Relaxed structures: I-43d Bi4Ge3O12(100) on Pnna GeAsSe(001)

1 cell of Bi4Ge3O12(100) on 2 of GeAsSe(001), with [010] along [100]; the film is strained by −2.7% and −2.7% in the plane and +1.9% along its normal. The learned potential PET-MAD placed the film on the substrate, for up to three pairs of terminations. DFT then relaxed up to 6 Å on each side of the interface, with the rest of the substrate held and the rest of the film rigid, and the same atoms of each slab alone.

The strained slab of I-43d Bi4Ge3O12(100) alone (28 Bi, 21 Ge and 84 O atoms), relaxed in r2SCAN+rVV10:
133
Lattice="10.1823 0 0 0 10.1889 0 0 0 33.6" pbc="T T F"
O 3.094 7.453 6.501
O 5.98 2.796 7.662
O 3.326 4.592 7.668
Ge 2.699 6.322 7.723
Bi 3.596 9.328 7.881
O 5.701 8.855 8.042
Bi 5.768 6.805 8.148
O 1.095 5.942 8.328
Ge 4.597 3.505 8.419
O 7.826 6.599 8.526
O 9.544 1.527 8.781
O 1.443 9.592 8.803
O 3.395 7.309 9.058
O 3.597 2.27 9.169
Bi 7.711 2.59 9.242
Bi 1.222 4.018 9.262
O 9.252 4.305 9.341
O 5.318 4.685 9.504
Ge 0.517 0.555 9.69
Ge 8.41 5.776 9.914
O 3.948 9.685 10.103
O 5.746 7.187 10.38
Bi 1.16 7.674 10.645
O 1.373 1.672 10.797
O 9.166 7.044 10.848
Bi 7.832 9.06 10.766
O 9.976 9.633 10.875
O 1.202 5.328 11.043
O 7.676 1.136 11.054
O 7.476 4.9 11.133
Ge 4.586 8.356 11.052
Bi 3.58 1.566 11.207
O 3.208 3.722 11.537
O 5.723 2.871 11.615
Bi 5.315 5.044 11.596
O 3.267 7.649 11.989
O 5.793 9.168 12.076
Ge 6.984 1.995 12.447
Ge 1.967 4.529 12.44
O 0.712 7.577 12.861
O 8.29 9.105 12.862
O 8.353 2.823 13.175
O 0.648 3.67 13.176
Bi 0.242 1.514 13.303
Bi 8.758 4.98 13.303
O 6.247 1.136 13.755
O 2.389 1.5 13.761
O 6.61 4.993 13.758
O 2.754 5.356 13.753
Ge 9.592 8.342 13.756
Bi 2.769 7.505 14.214
Bi 6.23 9.175 14.214
O 4.922 7.101 14.336
O 4.076 9.581 14.339
O 8.779 7.106 14.692
O 0.218 9.579 14.695
Ge 3.216 0.714 15.088
Ge 5.781 5.779 15.086
O 0.064 1.945 15.462
O 8.93 4.547 15.462
O 4.124 1.972 15.882
O 4.872 4.524 15.881
Bi 6.232 2.431 15.986
Bi 2.763 4.06 15.986
O 2.346 0.034 16.449
O 6.375 0.303 16.396
Ge 9.589 3.247 16.424
O 2.618 6.188 16.395
O 6.651 6.46 16.445
Bi 8.774 6.606 16.858
Bi 0.223 10.076 16.863
O 0.682 7.964 16.965
O 8.315 8.719 16.959
O 8.29 2.585 17.386
O 0.707 3.91 17.383
Ge 1.94 7.058 17.757
Ge 7.059 9.624 17.757
O 3.267 4.058 18.149
O 5.733 2.43 18.151
O 3.261 7.917 18.507
O 5.739 8.764 18.507
Bi 5.334 6.609 18.634
Bi 3.667 10.074 18.634
O 7.845 0.262 19.085
Ge 4.501 3.248 19.087
O 1.155 6.23 19.087
O 7.481 6.595 19.092
O 1.518 10.088 19.089
Bi 7.861 2.411 19.545
Bi 1.139 4.081 19.546
O 10.014 2.006 19.667
O 9.167 4.487 19.671
O 3.688 2.012 20.024
O 5.309 4.484 20.026
Ge 0.713 0.701 20.408
Ge 8.329 5.843 20.406
O 5.261 7.051 20.792
O 3.766 9.615 20.808
O 9.223 7.131 21.158
Bi 1.209 7.518 21.298
O 10.089 9.675 21.365
Bi 7.948 9.276 21.494
O 1.258 5.359 21.641
Ge 4.525 8.336 21.733
O 1.533 1.478 21.778
O 7.489 5.189 21.821
O 8.014 1.28 21.954
O 3.242 3.626 22.061
Bi 5.259 4.993 22.146
Bi 3.807 1.538 22.234
O 5.791 2.867 22.203
O 3.245 7.489 22.582
O 5.804 9.164 22.605
Ge 2.031 4.498 22.98
Ge 7.044 2.119 23.21
O 0.663 7.266 23.37
Bi 0.255 1.474 23.612
O 0.583 3.74 23.645
O 8.433 9.099 23.615
Bi 9.016 5.216 23.692
O 8.104 3.243 24.034
O 3.047 5.147 24.196
O 6.114 1.141 24.267
O 2.212 1.564 24.418
Ge 9.793 8.249 24.4
O 5.259 7.097 24.478
O 3.777 9.518 24.514
Bi 3.226 7.194 24.765
Bi 6.017 9.173 24.771
O 0.723 9.617 24.803
O 9.054 6.95 25.285
Ge 2.469 0.129 25.46
O 2.554 10.146 27.095
